Relaxed point defects in CaSe (Fm-3m)

Each is one defect in a periodic cell, named by the atoms that it adds and removes. Nearby atoms may have rearranged, and its site needn't be the most stable one. Unless it was free, the lattice is the bulk crystal's, which may come from another functional.

One Se vacancy (Ca27Se26, charge +2), loosely relaxed in r2SCAN:
53
Lattice="-8.9024 0 8.9024 0 8.9024 8.9024 -8.9024 8.9024 0" pbc="T T T"
Se -3.009 2.967 2.96
Ca -0.213 2.967 2.961
Se -5.933 5.888 2.962
Ca -5.934 8.682 2.963
Se -8.856 8.95 2.962
Se -5.934 2.969 5.884
Ca -11.861 5.942 5.935
Se -8.898 5.929 5.923
Ca -5.935 5.942 5.935
Se -2.973 5.929 5.924
Ca -0.007 5.939 5.936
Se -11.874 8.906 5.923
Ca -8.908 8.895 5.934
Se -5.934 8.949 5.883
Ca -2.961 8.893 5.936
Ca -11.864 11.868 5.937
Se -8.856 11.868 5.883
Ca -5.932 11.868 6.148
Ca -5.935 2.967 8.677
Se -8.854 2.968 8.946
Se -11.874 5.929 8.901
Ca -8.908 5.943 8.888
Se -5.933 5.888 8.943
Ca -2.959 5.94 8.889
Se -14.836 8.948 8.943
Ca -11.863 8.897 8.889
Se -8.897 8.907 8.901
Ca -5.934 8.896 8.891
Se -2.971 8.906 8.901
Ca -0.005 8.894 8.89
Se -11.913 11.871 8.943
Ca -8.906 11.87 8.89
Se -5.932 11.87 8.943
Se -8.897 14.832 8.902
Ca -11.863 5.943 11.864
Se -8.855 5.886 11.864
Ca -5.934 6.156 11.864
Ca -8.905 8.895 11.864
Se -5.932 8.948 11.864
Se -11.915 8.951 11.864
Ca -11.653 11.869 11.866
Se -8.859 11.871 11.865
Ca -5.935 11.868 11.865
Se -11.915 14.788 11.863
Ca -8.906 14.846 11.863
Ca -11.862 17.796 11.864
Se -8.899 8.906 14.828
Se -11.916 11.869 14.782
Ca -8.906 11.869 14.84
Se -14.836 14.791 14.786
Ca -14.837 17.8 14.837
Ca -11.862 11.868 17.79
Ca -14.838 14.844 17.794

One Se vacancy (Ca27Se26, charge +1, atomic moments summing to 0.2 μB), relaxed in r2SCAN:
53
Lattice="-8.9024 0 8.9024 0 8.9024 8.9024 -8.9024 8.9024 0" pbc="T T T"
Se -2.973 2.968 2.963
Ca -0.078 2.966 2.959
Se -5.933 5.927 2.962
Ca -5.935 8.821 2.962
Se -8.882 8.922 2.961
Se -5.931 2.968 5.923
Ca -2.966 2.967 5.93
Ca -11.864 5.941 5.934
Se -8.899 5.931 5.926
Ca -5.934 5.936 5.931
Se -2.97 5.931 5.925
Se -11.872 8.905 5.926
Ca -8.905 8.899 5.932
Se -5.932 8.922 5.909
Ca -2.961 8.896 5.934
Se -8.882 11.87 5.909
Ca -5.932 11.868 6.007
Ca -5.937 2.967 8.818
Se -8.882 2.968 8.917
Se -11.872 5.931 8.9
Ca -8.906 5.941 8.892
Se -5.934 5.914 8.916
Ca -2.962 5.938 8.892
Se -14.836 8.921 8.917
Ca -11.865 8.9 8.892
Se -8.898 8.905 8.899
Ca -5.933 8.901 8.896
Se -2.968 8.905 8.899
Ca -0.003 8.897 8.892
Se -11.889 11.87 8.916
Ca -8.901 11.87 8.896
Se -5.934 11.87 8.902
Se -8.898 14.835 8.9
Ca -11.867 5.936 11.864
Se -8.881 5.913 11.863
Ca -5.935 6.014 11.863
Se -11.89 8.922 11.865
Ca -8.902 8.901 11.864
Se -5.933 8.907 11.865
Ca -2.965 8.901 11.864
Ca -11.792 11.869 11.866
Se -8.897 11.87 11.863
Ca -5.935 11.868 11.864
Se -11.889 14.816 11.865
Ca -8.902 14.838 11.864
Ca -8.905 5.938 14.836
Se -8.899 8.905 14.829
Ca -5.934 8.901 14.833
Se -11.89 11.87 14.811
Ca -8.903 11.869 14.834
Se -14.835 14.816 14.811
Ca -11.866 11.869 17.797
Ca -14.837 14.838 17.798

One interstitial Se atom (Ca27Se28, charge -1, atomic moments summing to 0.6 μB), loosely relaxed in r2SCAN:
55
Lattice="-8.9024 0 8.9024 0 8.9024 8.9024 -8.9024 8.9024 0" pbc="T T T"
Ca -5.949 5.908 0.157
Ca -8.791 5.909 2.942
Se -2.98 2.92 2.982
Se -5.892 5.904 3.018
Ca -2.983 5.926 2.984
Se -8.884 8.881 2.97
Ca -8.927 11.812 2.954
Se -5.912 2.91 5.914
Se -8.768 5.914 5.932
Ca -5.903 5.923 5.905
Se -3.016 5.905 5.895
Ca -8.86 8.914 5.921
Se -5.918 8.935 5.919
Ca -11.865 11.808 5.94
Se -8.914 11.843 5.922
Ca -0.155 5.908 5.951
Se -11.838 8.862 5.957
Ca -11.55 5.955 6.185
Se -5.93 5.915 8.769
Ca -2.939 5.91 8.797
Se -8.897 2.946 8.898
Ca -8.896 5.903 8.895
Se -14.823 8.882 8.919
Ca -11.874 8.913 8.936
Se -8.897 8.873 8.898
Ca -5.921 8.915 8.86
Se -2.97 8.881 8.885
Ca -14.839 11.806 8.864
Se -11.877 11.845 8.899
Se -5.92 11.843 8.915
Ca -2.953 11.812 8.928
Ca -8.903 11.864 8.904
Se -8.913 14.782 8.915
Ca -8.894 17.744 8.895
Se -11.858 5.915 8.996
Ca -6.192 5.96 11.549
Se -11.509 14.932 11.518
Se -14.965 11.743 11.726
Se -5.957 8.863 11.838
Se -8.998 5.915 11.859
Ca -14.837 8.901 11.864
Se -11.879 8.931 11.88
Ca -8.936 8.915 11.875
Se -8.897 11.845 11.878
Ca -5.939 11.808 11.866
Ca -11.949 12.032 11.949
Ca -11.859 17.721 11.86
Se -13.453 14.181 13.448
Ca -11.862 8.902 14.838
Se -8.919 8.882 14.824
Ca -8.861 11.807 14.84
Ca -14.79 12.015 14.79
Ca -14.836 17.709 14.837
Se -11.722 11.746 14.966
Se -15.289 14.96 15.291

Se in place of one Ca atom (Ca26Se28, charge -4), relaxed in r2SCAN:
54
Lattice="-8.9024 0 8.9024 0 8.9024 8.9024 -8.9024 8.9024 0" pbc="T T T"
Se -0.716 0.727 0.714
Ca -8.87 5.977 2.927
Ca -5.977 8.873 2.921
Se -2.976 2.976 2.975
Se -5.891 5.892 2.957
Se -8.701 8.706 3.509
Se -5.884 2.967 5.886
Ca -11.832 5.935 5.926
Se -8.908 5.932 5.925
Se -2.962 5.89 5.891
Ca -5.952 5.956 5.946
Se -11.875 8.889 5.911
Se -5.927 8.904 5.924
Ca -11.826 11.831 5.888
Ca -5.932 11.831 5.926
Se -8.884 11.878 5.909
Ca -8.864 2.932 5.964
Ca -2.925 8.87 5.975
Ca -8.91 8.912 6.13
Se -8.696 3.502 8.694
Se -3.506 8.706 8.701
Ca -5.966 2.934 8.864
Se -11.877 5.906 8.884
Se -5.925 5.931 8.903
Ca -2.931 5.976 8.867
Ca -8.913 6.128 8.913
Se -14.751 8.884 8.877
Ca -11.924 8.883 8.881
Ca -6.131 8.91 8.907
Se -11.869 11.872 8.875
Ca -8.886 11.925 8.882
Se -5.911 11.88 8.879
Se -8.883 14.754 8.877
Se -9.002 9.002 8.998
Ca -17.793 11.547 11.545
Ca -11.535 17.796 11.535
Ca -11.833 5.891 11.832
Ca -5.932 5.934 11.826
Ca -11.846 11.847 11.844
Ca -5.89 11.831 11.825
Se -14.801 11.855 11.846
Se -11.853 14.804 11.847
Se -8.888 5.906 11.877
Se -11.872 8.879 11.869
Ca -8.882 8.881 11.92
Se -5.914 8.888 11.875
Se -8.88 11.871 11.865
Se -8.88 8.882 14.751
Se -11.85 11.854 14.801
Se -14.81 14.81 14.805
Ca -17.793 14.861 14.862
Ca -14.859 17.795 14.858
Ca -11.549 11.551 17.796
Ca -14.868 14.866 17.787

Se in place of one Ca atom (Ca26Se28, charge -1, atomic moments summing to 0.6 μB), loosely relaxed in r2SCAN:
54
Lattice="-8.9024 0 8.9024 0 8.9024 8.9024 -8.9024 8.9024 0" pbc="T T T"
Ca -5.92 2.968 2.973
Se -2.949 2.984 3.01
Se -5.917 5.938 2.978
Ca -8.884 5.998 2.96
Se -8.89 8.909 3.048
Ca -11.79 8.912 3.103
Se -5.884 2.984 5.943
Se -8.88 5.927 5.937
Ca -5.928 5.931 5.943
Se -2.971 5.921 5.924
Ca -8.864 8.908 5.919
Se -5.91 8.904 5.94
Ca -2.994 8.865 5.894
Se -8.873 11.892 5.938
Ca -8.85 2.962 5.995
Ca -11.833 5.905 5.967
Ca -14.703 8.911 6.004
Se -11.806 8.899 5.995
Ca -11.833 11.885 5.963
Se -1 8.636 7.915
Ca -11.802 2.966 8.947
Se -8.886 3.068 8.912
Se -11.86 5.926 8.917
Ca -8.891 5.927 8.908
Se -5.914 5.939 8.908
Ca -14.835 5.997 8.912
Se -14.751 8.909 8.906
Ca -11.881 8.905 8.934
Se -8.916 8.908 8.884
Ca -6.025 8.909 8.897
Ca -14.873 11.826 8.917
Se -11.859 11.891 8.924
Ca -8.892 11.867 8.903
Se -5.916 11.889 8.909
Se -8.877 14.764 8.918
Ca -11.834 14.869 8.912
Se -3.194 8.926 9.19
Ca -14.892 8.911 11.807
Ca -8.898 8.908 11.777
Ca -17.782 11.827 11.828
Ca -11.853 5.931 11.868
Se -8.889 5.938 11.883
Se -11.856 8.904 11.884
Se -5.906 8.915 11.887
Se -14.809 11.883 11.892
Ca -11.848 11.877 11.887
Se -8.888 11.889 11.879
Se -11.852 14.832 11.907
Ca -14.823 14.853 11.877
Se -8.617 8.923 14.608
Se -14.794 14.832 14.846
Se -11.83 11.825 14.87
Ca -14.813 11.877 14.853
Ca -17.787 14.869 14.864

Se in place of one Ca atom (Ca26Se28, charge -3, atomic moments summing to 0.6 μB), relaxed in r2SCAN:
54
Lattice="-8.9024 0 8.9024 0 8.9024 8.9024 -8.9024 8.9024 0" pbc="T T T"
Se -0.692 1.015 0.489
Ca -2.723 0.015 2.715
Ca -5.974 8.861 2.921
Se -2.985 2.976 2.98
Se -5.901 5.89 2.964
Se -8.781 8.715 3.348
Se -5.889 2.952 5.894
Ca -11.84 5.924 5.927
Se -8.901 5.92 5.929
Ca -5.943 5.931 5.948
Se -2.961 5.889 5.903
Se -11.871 8.88 5.897
Se -5.918 8.893 5.926
Ca -11.83 11.829 5.901
Ca -5.931 11.834 5.922
Se -8.881 11.869 5.891
Ca -8.897 8.894 6.044
Ca -2.904 8.864 5.997
Se -8.652 3.471 8.724
Se -3.388 8.674 8.796
Se -11.878 5.902 8.893
Se -5.926 5.925 8.902
Ca -8.915 6.118 8.917
Se -14.752 8.882 8.887
Ca -11.912 8.874 8.885
Ca -6.067 8.897 8.903
Ca -14.81 11.82 8.876
Se -11.849 11.846 8.886
Ca -8.877 11.922 8.88
Se -5.904 11.872 8.881
Ca -11.84 14.818 8.88
Se -8.897 14.771 8.897
Se -8.966 8.985 8.958
Ca -8.903 2.734 11.621
Ca -11.845 5.901 11.85
Ca -5.932 5.92 11.839
Ca -5.907 11.83 11.838
Ca -8.877 14.835 11.84
Se -8.894 5.895 11.876
Se -11.87 8.871 11.878
Ca -8.882 8.874 11.908
Se -5.898 8.881 11.873
Se -14.81 11.839 11.852
Ca -11.85 11.834 11.858
Se -8.884 11.853 11.871
Se -11.858 14.8 11.861
Se -8.875 8.869 14.742
Se -11.855 11.845 14.812
Se -14.814 14.804 14.815
Ca -8.874 11.803 14.867
Ca -17.792 14.861 14.871
Ca -14.861 17.784 14.862
Ca -11.698 11.693 17.787
Ca -14.879 14.87 17.794

Ca in place of one Se atom (Ca28Se26, charge +2), loosely relaxed in r2SCAN:
54
Lattice="-8.9024 0 8.9024 0 8.9024 8.9024 -8.9024 8.9024 0" pbc="T T T"
Se -3.142 2.965 2.961
Se -5.936 5.76 2.964
Ca -8.908 5.931 2.989
Ca -11.873 8.899 2.992
Se -8.736 9.063 3.002
Ca -0.462 3.175 3.164
Ca -5.727 8.435 3.172
Se -5.938 2.964 5.756
Ca -8.909 2.996 5.926
Ca -5.922 5.949 5.95
Se -2.958 5.949 5.942
Ca -14.81 8.9 5.934
Ca -11.857 11.881 5.945
Ca -11.844 5.963 5.957
Se -8.873 5.959 5.955
Se -11.847 8.927 5.955
Ca -8.875 8.934 5.992
Se -5.9 8.914 5.963
Se -8.894 11.904 5.965
Ca -5.735 3.178 8.435
Se -5.928 11.883 8.845
Ca -11.876 2.996 8.892
Ca -14.812 5.936 8.894
Se -11.847 5.958 8.928
Ca -8.874 5.997 8.929
Se -5.901 5.97 8.913
Ca -11.812 8.934 8.928
Se -8.87 8.935 8.932
Ca -5.91 8.923 8.918
Se -2.926 8.947 8.942
Ca -0.002 8.895 8.897
Se -11.839 11.904 8.908
Ca -8.884 11.896 8.92
Ca -11.822 14.882 8.924
Se -8.86 14.875 8.942
Se -8.727 3 9.072
Se -14.801 9.062 9.062
Ca -15.656 11.04 11.04
Ca -6.031 11.775 11.771
Ca -11.852 5.95 11.879
Se -8.889 5.97 11.902
Se -5.925 8.849 11.88
Se -11.841 8.915 11.903
Ca -8.886 8.924 11.892
Ca -11.878 11.906 11.903
Se -8.955 11.88 11.874
Ca -14.802 14.827 11.901
Se -11.841 14.867 11.89
Ca -14.801 11.906 14.82
Ca -11.821 8.927 14.882
Se -8.859 8.947 14.874
Se -11.841 11.894 14.863
Ca -17.782 14.882 14.882
Se -14.815 14.867 14.863

Ca in place of one Se atom (Ca28Se26, charge +4), loosely relaxed in r2SCAN:
54
Lattice="-8.9024 0 8.9024 0 8.9024 8.9024 -8.9024 8.9024 0" pbc="T T T"
Se -3.166 2.969 2.961
Se -5.932 5.738 2.966
Ca -8.901 5.926 2.992
Ca -11.878 8.905 2.992
Se -8.72 9.083 2.995
Ca -0.535 3.165 3.161
Ca -5.732 8.363 3.17
Se -5.938 2.968 5.732
Ca -8.903 2.996 5.917
Se -2.96 5.948 5.939
Ca -14.811 8.904 5.923
Se -5.903 8.979 5.916
Ca -11.851 11.884 5.949
Se -8.834 11.902 5.918
Ca -11.836 5.971 5.966
Se -8.867 5.956 5.956
Ca -5.922 5.955 5.956
Se -11.85 8.937 5.953
Ca -8.881 8.926 6
Ca -5.899 11.91 6.172
Ca -5.741 3.17 8.36
Ca -0.056 8.845 8.844
Ca -11.886 2.996 8.899
Ca -14.81 5.924 8.9
Se -11.847 5.957 8.936
Ca -8.881 6.007 8.922
Ca -11.804 8.925 8.921
Se -8.87 8.938 8.936
Ca -5.912 8.917 8.911
Se -2.942 8.947 8.941
Ca -8.888 11.893 8.912
Se -5.927 11.879 8.931
Ca -11.824 14.885 8.92
Se -8.86 14.859 8.942
Se -5.904 5.92 8.976
Se -11.886 11.901 8.971
Se -8.719 2.995 9.083
Se -14.808 9.076 9.073
Ca -15.804 10.885 10.89
Ca -6.009 11.797 11.792
Se -8.825 5.918 11.899
Ca -11.843 5.953 11.88
Ca -5.896 6.174 11.908
Ca -8.889 8.915 11.891
Se -5.925 8.933 11.875
Se -11.887 8.978 11.899
Ca -11.628 11.91 11.906
Se -8.871 11.878 11.874
Se -11.884 14.825 11.892
Se -11.886 11.897 14.82
Se -14.813 14.825 14.822
Ca -11.824 8.926 14.882
Se -8.862 8.945 14.859
Ca -17.784 14.882 14.88

Ca in place of one Se atom (Ca28Se26, charge +3, atomic moments summing to 0.2 μB), loosely relaxed in r2SCAN:
54
Lattice="-8.9024 0 8.9024 0 8.9024 8.9024 -8.9024 8.9024 0" pbc="T T T"
Se -3.15 2.966 2.961
Se -5.936 5.747 2.964
Ca -8.905 5.923 2.993
Ca -11.882 8.901 2.993
Se -8.73 9.072 3.002
Ca -0.492 3.182 3.17
Ca -5.72 8.399 3.181
Se -5.938 2.966 5.748
Ca -8.907 2.998 5.917
Se -2.958 5.949 5.941
Ca -14.808 8.901 5.921
Se -5.899 8.942 5.947
Ca -11.856 11.883 5.945
Se -8.87 11.906 5.948
Ca -11.839 5.969 5.963
Se -8.868 5.959 5.957
Ca -5.921 5.952 5.951
Se -11.847 8.934 5.954
Ca -8.877 8.93 5.999
Ca -5.898 11.91 6.018
Ca -5.729 3.183 8.406
Ca -11.885 2.998 8.895
Ca -14.808 5.923 8.896
Se -11.845 5.959 8.933
Ca -8.876 6.005 8.925
Se -5.9 5.954 8.936
Ca -11.803 8.93 8.924
Se -8.866 8.94 8.936
Ca -5.908 8.921 8.917
Se -2.934 8.95 8.944
Ca -0.034 8.868 8.866
Se -11.855 11.905 8.932
Ca -8.884 11.897 8.917
Se -5.929 11.878 8.874
Ca -11.82 14.887 8.922
Se -8.857 14.87 8.945
Se -8.722 3.003 9.079
Se -14.8 9.071 9.07
Ca -15.754 10.937 10.948
Ca -6.024 11.778 11.777
Ca -11.851 5.952 11.88
Se -8.865 5.954 11.902
Ca -5.898 6.02 11.904
Se -11.856 8.943 11.903
Ca -8.885 8.921 11.894
Se -5.926 8.876 11.876
Ca -11.784 11.91 11.905
Se -8.928 11.878 11.873
Se -11.856 14.852 11.892
Se -11.857 11.896 14.847
Se -14.813 14.852 14.848
Ca -11.819 8.927 14.885
Se -8.858 8.95 14.868
Ca -17.782 14.887 14.884

Ca in place of one Se atom (Ca28Se26, charge +1, atomic moments summing to 0.4 μB), relaxed in r2SCAN:
54
Lattice="-8.9024 0 8.9024 0 8.9024 8.9024 -8.9024 8.9024 0" pbc="T T T"
Se -3.135 2.967 2.966
Se -5.939 5.767 2.961
Ca -8.908 5.937 2.99
Ca -11.865 8.898 2.991
Se -8.765 9.045 3.004
Ca -0.424 3.209 3.121
Ca -5.705 8.474 3.187
Se -5.932 2.968 5.767
Ca -8.9 2.994 5.939
Ca -2.96 2.979 5.94
Ca -5.919 5.947 5.938
Se -2.952 5.944 5.947
Ca -14.809 8.9 5.938
Ca -11.851 5.959 5.95
Se -8.88 5.955 5.955
Se -11.844 8.925 5.957
Ca -8.866 8.931 5.98
Se -5.897 8.878 6.003
Se -8.896 11.906 5.953
Ca -5.777 3.212 8.482
Ca -11.864 2.994 8.9
Ca -14.812 5.938 8.893
Se -11.846 5.955 8.921
Ca -8.861 5.982 8.94
Se -5.896 6.026 8.861
Ca -17.799 8.908 8.906
Ca -11.82 8.931 8.934
Se -8.875 8.936 8.925
Ca -5.908 8.941 8.927
Se -2.923 8.948 8.941
Se -11.848 11.905 8.906
Ca -8.879 11.898 8.922
Se -5.924 11.893 8.862
Ca -11.832 14.886 8.925
Se -8.867 14.879 8.936
Se -8.756 2.992 9.047
Se -14.797 9.044 9.039
Ca -15.631 11.008 11.081
Ca -5.956 5.903 11.845
Ca -6.023 11.783 11.781
Ca -11.863 5.944 11.883
Se -8.939 6.022 11.907
Se -11.792 8.874 11.904
Ca -8.872 8.941 11.894
Se -5.913 8.865 11.888
Ca -11.9 11.86 11.915
Se -8.941 11.892 11.878
Se -11.854 14.854 11.886
Ca -14.788 11.862 14.807
Ca -11.827 8.922 14.876
Se -8.86 8.947 14.88
Se -11.826 11.889 14.878
Ca -17.78 14.885 14.873
Se -14.818 14.855 14.85

Se in place of one Ca atom (Ca63Se65, charge +2), relaxed in r2SCAN:
128
Lattice="-11.8698 0 11.8698 0 11.8698 11.8698 -11.8698 11.8698 0" pbc="T T T"
Se 0.001 0.001 0
Ca -2.986 2.987 -0.001
Se -11.875 11.87 2.715
Ca -2.989 -0.001 2.988
Ca -5.936 2.972 2.971
Se -2.959 2.959 2.958
Ca 0 2.988 2.986
Ca -8.896 5.933 2.97
Se -5.934 5.934 2.959
Ca -2.971 5.937 2.971
Se -8.91 8.911 2.956
Ca -5.932 8.897 2.97
Ca -5.933 0 5.933
Ca -8.896 2.972 5.931
Se -5.933 2.96 5.933
Ca -2.971 2.972 5.935
Ca -11.868 5.934 5.933
Se -8.908 5.934 5.932
Ca -5.934 5.935 5.933
Se -2.959 5.934 5.933
Se -11.868 8.922 5.92
Ca -8.896 8.897 5.934
Se -5.933 8.909 5.933
Ca -2.971 8.897 5.931
Se -14.817 11.87 5.921
Se -8.921 11.87 5.919
Se -11.868 14.817 5.921
Ca -11.867 11.869 6.004
Ca -8.878 -0.001 8.878
Ca -11.866 2.986 8.88
Se -8.908 2.959 8.907
Ca -5.931 2.972 8.895
Se -11.868 5.922 8.92
Ca -8.896 5.937 8.895
Se -5.933 5.934 8.907
Ca -2.97 5.933 8.896
Se -14.834 8.903 8.902
Ca -11.868 8.902 8.9
Se -8.902 8.904 8.901
Ca -5.935 8.897 8.895
Se -2.957 8.91 8.909
Se -17.815 11.869 8.919
Ca -14.836 11.87 8.901
Se -11.868 11.87 8.91
Ca -8.9 11.87 8.9
Se -5.92 11.869 8.92
Se -14.834 14.835 8.902
Ca -11.868 14.837 8.9
Se -8.902 14.835 8.902
Se -11.868 17.817 8.919
Se -11.868 2.718 11.869
Ca -8.88 2.987 11.866
Ca -17.803 5.935 11.868
Se -14.816 5.922 11.868
Se -8.92 5.922 11.867
Ca -5.933 5.934 11.868
Ca -11.868 6.006 11.867
Se -17.816 8.921 11.868
Ca -14.837 8.902 11.868
Se -11.869 8.912 11.868
Ca -8.901 8.902 11.868
Se -5.921 8.921 11.868
Ca -2.986 8.881 11.869
Se -21.017 11.87 11.861
Ca -17.735 11.869 11.868
Se -14.827 11.87 11.868
Ca -11.869 11.87 11.869
Se -8.91 11.87 11.868
Ca -6.004 11.87 11.866
Se -2.717 11.869 11.874
Se -17.815 14.818 11.868
Ca -14.836 14.837 11.868
Se -11.869 14.828 11.868
Ca -8.901 14.837 11.868
Se -5.921 14.817 11.868
Ca -11.868 17.736 11.867
Se -14.817 17.816 11.868
Se -8.92 17.817 11.867
Se -11.869 21.016 11.867
Se -11.869 5.922 14.815
Se -14.835 8.904 14.834
Ca -11.869 8.902 14.836
Se -8.903 8.903 14.834
Se -17.817 11.87 14.815
Ca -14.837 11.87 14.836
Se -11.869 11.87 14.827
Ca -8.901 11.87 14.835
Se -5.922 11.87 14.816
Se -20.78 14.828 14.826
Ca -17.802 14.842 14.84
Se -14.834 14.835 14.834
Ca -11.869 14.837 14.836
Se -8.903 14.835 14.833
Ca -20.766 17.806 14.84
Se -17.804 17.805 14.828
Ca -14.841 17.802 14.84
Se -11.869 17.816 14.816
Ca -17.806 20.767 14.84
Se -14.829 20.78 14.828
Ca -20.753 11.87 14.852
Ca -11.87 20.751 14.854
Ca -11.869 11.869 17.735
Ca -11.868 5.935 17.803
Se -11.868 8.921 17.815
Ca -17.803 11.869 17.803
Se -14.816 11.869 17.816
Se -8.919 11.869 17.814
Ca -20.766 14.842 17.804
Se -17.803 14.83 17.802
Ca -14.841 14.842 17.801
Se -11.868 14.818 17.815
Se -20.778 17.805 17.802
Ca -17.803 17.804 17.803
Se -14.829 17.805 17.803
Ca -20.766 20.767 17.801
Se -17.803 20.778 17.803
Ca -14.841 20.767 17.805
Ca -11.867 8.882 20.75
Ca -14.852 11.869 20.752
Ca -17.805 14.842 20.765
Se -14.826 14.828 20.78
Ca -20.766 17.802 20.765
Se -17.803 17.805 20.777
Ca -14.84 17.806 20.765
Se -20.778 20.779 20.777
Ca -17.801 20.767 20.765
Se -11.862 11.869 21.015
Ca -20.751 20.752 23.736

One Ca vacancy (Ca63Se64, charge -2), relaxed in r2SCAN:
127
Lattice="-11.8698 0 11.8698 0 11.8698 11.8698 -11.8698 11.8698 0" pbc="T T T"
Ca -2.901 2.901 0.001
Ca -5.935 5.935 0
Ca -8.969 8.969 -0.001
Ca -2.902 0 2.902
Ca -0.001 2.901 2.901
Ca -11.871 8.969 2.901
Ca -8.969 11.87 2.901
Se -2.976 2.975 2.975
Se -5.935 5.935 2.972
Se -8.895 8.895 2.975
Se -11.87 11.87 3.056
Ca -5.935 0 5.935
Se -5.935 2.973 5.935
Ca -11.87 5.935 5.935
Se -8.898 5.935 5.934
Ca -5.935 5.936 5.935
Se -2.972 5.935 5.935
Ca 0 5.935 5.935
Ca -14.83 8.91 5.93
Se -11.87 8.892 5.935
Ca -8.911 8.911 5.93
Se -5.935 8.898 5.935
Se -14.848 11.87 5.935
Ca -11.87 11.87 5.924
Se -8.892 11.87 5.935
Ca -5.935 11.87 5.935
Ca -14.829 14.83 5.93
Se -11.87 14.848 5.935
Ca -8.91 14.829 5.93
Se -8.894 2.975 8.894
Ca -14.829 5.93 8.911
Se -11.87 5.935 8.892
Ca -8.91 5.93 8.91
Se -5.935 5.935 8.898
Ca -17.81 8.91 8.91
Se -14.837 8.903 8.903
Ca -11.87 8.895 8.895
Se -8.903 8.903 8.902
Ca -5.93 8.911 8.91
Se -2.975 8.895 8.895
Se -17.804 11.87 8.892
Ca -14.844 11.87 8.895
Se -11.87 11.87 8.91
Ca -8.895 11.87 8.895
Se -5.936 11.87 8.891
Ca -17.81 14.83 8.91
Se -14.837 14.837 8.903
Ca -11.87 14.844 8.895
Se -8.902 14.837 8.902
Ca -5.93 14.829 8.91
Ca -14.829 17.81 8.911
Se -11.87 17.804 8.892
Ca -8.91 17.81 8.91
Ca -8.968 0 8.968
Ca -11.869 2.901 8.969
Ca 0 8.969 8.969
Ca -2.901 11.87 8.969
Ca -8.969 2.901 11.869
Se -11.87 3.056 11.87
Se -14.848 5.935 11.87
Ca -11.87 5.923 11.869
Se -8.892 5.935 11.869
Ca -5.935 5.935 11.87
Se -17.805 8.892 11.87
Ca -14.845 8.895 11.87
Se -11.87 8.91 11.87
Ca -8.895 8.895 11.87
Se -5.935 8.892 11.87
Ca -2.901 8.969 11.87
Se -20.683 11.87 11.87
Ca -17.817 11.87 11.87
Se -14.83 11.87 11.87
Ca -11.87 11.87 11.87
Se -8.91 11.87 11.87
Ca -5.924 11.87 11.869
Se -3.056 11.87 11.87
Se -17.805 14.848 11.87
Ca -14.845 14.845 11.87
Se -11.87 14.83 11.87
Ca -8.895 14.845 11.87
Se -5.935 14.848 11.87
Se -14.848 17.805 11.87
Ca -11.87 17.817 11.87
Se -8.892 17.805 11.869
Se -11.87 20.684 11.87
Ca -14.83 5.93 14.83
Se -11.87 5.935 14.848
Ca -8.911 5.93 14.829
Ca -17.81 8.911 14.829
Se -14.837 8.903 14.837
Ca -11.87 8.895 14.845
Se -8.903 8.903 14.837
Ca -5.93 8.91 14.829
Se -17.804 11.87 14.848
Ca -14.845 11.87 14.845
Se -11.87 11.87 14.83
Ca -8.896 11.87 14.844
Se -5.936 11.87 14.848
Se -20.765 14.845 14.845
Ca -17.81 14.829 14.829
Se -14.837 14.837 14.837
Ca -11.87 14.845 14.845
Se -8.903 14.837 14.837
Ca -5.93 14.83 14.829
Se -17.805 17.805 14.842
Ca -14.83 17.81 14.83
Se -11.87 17.805 14.848
Ca -8.911 17.81 14.829
Se -14.846 20.765 14.845
Ca -14.83 8.911 17.81
Se -11.87 8.892 17.805
Ca -8.911 8.91 17.809
Se -14.848 11.87 17.804
Ca -11.87 11.87 17.816
Se -8.892 11.87 17.805
Se -17.805 14.842 17.805
Ca -14.829 14.829 17.81
Se -11.87 14.848 17.805
Ca -8.91 14.83 17.81
Se -20.768 17.805 17.804
Ca -17.805 17.804 17.805
Se -14.842 17.805 17.805
Se -17.805 20.767 17.805
Se -11.87 11.87 20.683
Se -14.845 14.845 20.765
Se -17.805 17.805 20.768
Se -20.764 20.765 20.764
